Relaxed surfaces of SSe8 (C2)

Miller indices refer to the conventional cell with roughly a = 7.4 Å, b = 4.3 Å, c = 14.8 Å, beta = 90.3°. A slab's termination, or an adsorbate's site, needn't be the most stable one. Unless it was free, the lattice is the bulk crystal's, which may come from another functional.

A (110) slab (3 S and 24 Se atoms), relaxed in r2SCAN+rVV10 with the first 9 atoms held:
27
Lattice="4.2886 0 0 -0.0444 14.8941 0 0 0 23.1028" pbc="T T F"
Se 2.584 4.927 10.705
Se 2.554 9.957 10.697
S 2.481 14.889 10.813
Se 1.085 8.278 11.545
Se 1.069 13.317 11.541
Se 1.112 3.249 11.556
Se 2.574 1.562 12.405
Se 2.555 6.602 12.406
Se 2.525 11.631 12.401
S 0.34 0.038 7.004
Se 0.391 4.975 6.96
Se 0.367 10.001 6.953
Se 3.226 13.341 7.74
Se 3.263 3.269 7.795
Se 3.239 8.302 7.787
Se 0.44 1.574 8.616
Se 0.389 11.665 8.64
Se 0.424 6.623 8.657
Se 0.419 4.9 14.442
Se 0.398 9.933 14.445
S 0.319 14.86 14.598
Se 3.241 3.232 15.332
Se 3.227 8.249 15.321
Se 3.207 13.277 15.353
Se 0.364 6.553 16.14
Se 0.376 1.531 16.171
Se 0.332 11.565 16.165

A (100) slab (3 S and 24 Se atoms), relaxed in r2SCAN+rVV10:
27
Lattice="4.3458 0 0 0 14.8941 0 0 0 23" pbc="T T F"
Se 3.914 8.221 6.944
Se 3.914 13.25 6.931
Se 3.877 3.195 6.967
S 0.857 14.849 7.744
Se 0.97 4.886 7.78
Se 0.993 9.917 7.762
Se 3.857 1.517 8.635
Se 3.847 6.57 8.644
Se 3.866 11.592 8.632
Se 1.688 13.29 10.645
Se 1.672 3.213 10.669
Se 1.672 8.248 10.653
Se 3.151 4.893 11.503
Se 3.151 9.924 11.497
S 3.033 14.856 11.5
Se 1.672 6.569 12.347
Se 1.672 11.604 12.331
Se 1.688 1.528 12.355
Se 3.866 3.225 14.368
Se 3.847 8.248 14.356
Se 3.857 13.301 14.365
Se 0.993 4.9 15.238
Se 0.97 9.932 15.22
S 0.857 14.862 15.256
Se 3.877 11.623 16.033
Se 3.914 1.567 16.069
Se 3.914 6.596 16.056

A (11-1) slab (6 S and 48 Se atoms), relaxed in r2SCAN+rVV10 with the first 24 atoms held:
54
Lattice="8.5771 0 0 2.0423 15.3517 0 0 0 24.8768" pbc="T T F"
Se 2.554 10.36 10.586
Se 6.843 10.36 10.586
Se 5.357 13.824 10.585
Se 9.646 13.824 10.585
Se 0.487 1.728 10.657
Se 4.776 1.728 10.657
Se 2.584 5.484 11.822
Se 6.872 5.484 11.822
Se 5.374 8.938 11.819
Se 9.662 8.938 11.819
Se 2.525 12.399 11.83
Se 6.813 12.399 11.83
S 2.525 0.727 13.13
S 6.814 0.727 13.13
Se 1.112 4.064 13.056
Se 5.4 4.064 13.056
Se 2.555 7.523 13.063
Se 6.843 7.523 13.063
Se 4.641 11.268 14.221
Se 8.93 11.268 14.221
Se 3.155 14.732 14.22
Se 7.444 14.732 14.22
Se 2.574 2.636 14.292
Se 6.863 2.636 14.292
Se 4.409 9.356 6.701
Se 6.58 12.282 6.923
Se 8.908 9.457 6.988
Se 4.646 11.438 7.874
Se 7.478 7.967 8.143
Se 8.511 11.505 8.055
Se 4.711 4.57 8.171
Se 9.006 4.608 8.225
Se 3.239 7.989 8.187
Se 3.303 3.139 9.423
Se 7.589 3.141 9.424
Se 4.752 6.587 9.405
Se 8.945 6.627 9.458
S 2.432 15.188 9.475
S 6.721 15.185 9.471
Se 8.909 6.385 15.44
Se 4.722 6.44 15.49
Se 3.172 9.864 15.479
Se 7.471 9.86 15.485
Se 4.563 13.289 15.464
Se 8.842 13.286 15.475
Se 3.231 5.003 16.694
Se 8.909 8.407 16.673
Se 4.598 8.451 16.729
Se 7.434 5.053 16.753
S 8.368 1.62 16.974
S 4.745 1.728 17.092
Se 8.852 3.543 17.921
Se 6.532 0.894 18.016
Se 4.405 3.673 18.207

A (201) slab (6 S and 48 Se atoms), relaxed in r2SCAN+rVV10 with the first 24 atoms held:
54
Lattice="8.6917 0 0 2.1729 15.3586 0 0 0 24.7067" pbc="T T F"
Se 1.687 2.461 10.535
Se 6.033 2.461 10.535
Se 3.86 11.093 10.586
Se 8.206 11.093 10.586
S 5.212 14.456 10.561
S 9.558 14.456 10.561
Se 1.69 7.345 11.731
Se 6.036 7.345 11.731
Se 1.693 0.414 11.766
Se 6.039 0.414 11.766
Se 3.169 3.882 11.756
Se 7.515 3.882 11.756
Se 6.039 12.238 12.941
Se 10.385 12.238 12.941
Se 1.69 5.306 12.975
Se 6.036 5.306 12.975
Se 3.169 8.769 12.951
Se 7.515 8.769 12.951
Se 3.86 1.558 14.121
Se 8.206 1.558 14.121
S 3.039 13.554 14.146
S 7.385 13.554 14.146
Se 1.687 10.19 14.171
Se 6.033 10.19 14.171
Se 4.187 3.447 6.66
S 2 0.633 6.95
Se 8.349 3.319 6.98
Se 3.852 1.375 7.831
Se 8.831 1.278 8.02
Se 1.068 4.846 8.111
Se 3.924 8.259 8.105
Se 5.338 4.814 8.157
Se 8.257 8.213 8.166
Se 3.831 6.246 9.346
Se 5.341 9.69 9.339
Se 9.685 9.685 9.338
Se 3.939 13.121 9.335
Se 8.271 13.121 9.348
Se 8.28 6.195 9.407
Se 8.276 6.456 15.299
Se 0.991 2.966 15.369
Se 5.344 2.962 15.366
Se 3.831 6.404 15.36
Se 6.098 14.887 15.358
Se 10.458 14.89 15.372
Se 8.256 4.439 16.542
Se 5.337 7.837 16.548
Se 3.925 4.39 16.601
Se 9.759 7.806 16.59
Se 8.835 11.377 16.688
Se 3.856 11.275 16.877
Se 8.354 9.335 17.725
S 2.005 12.018 17.759
Se 4.187 9.202 18.046
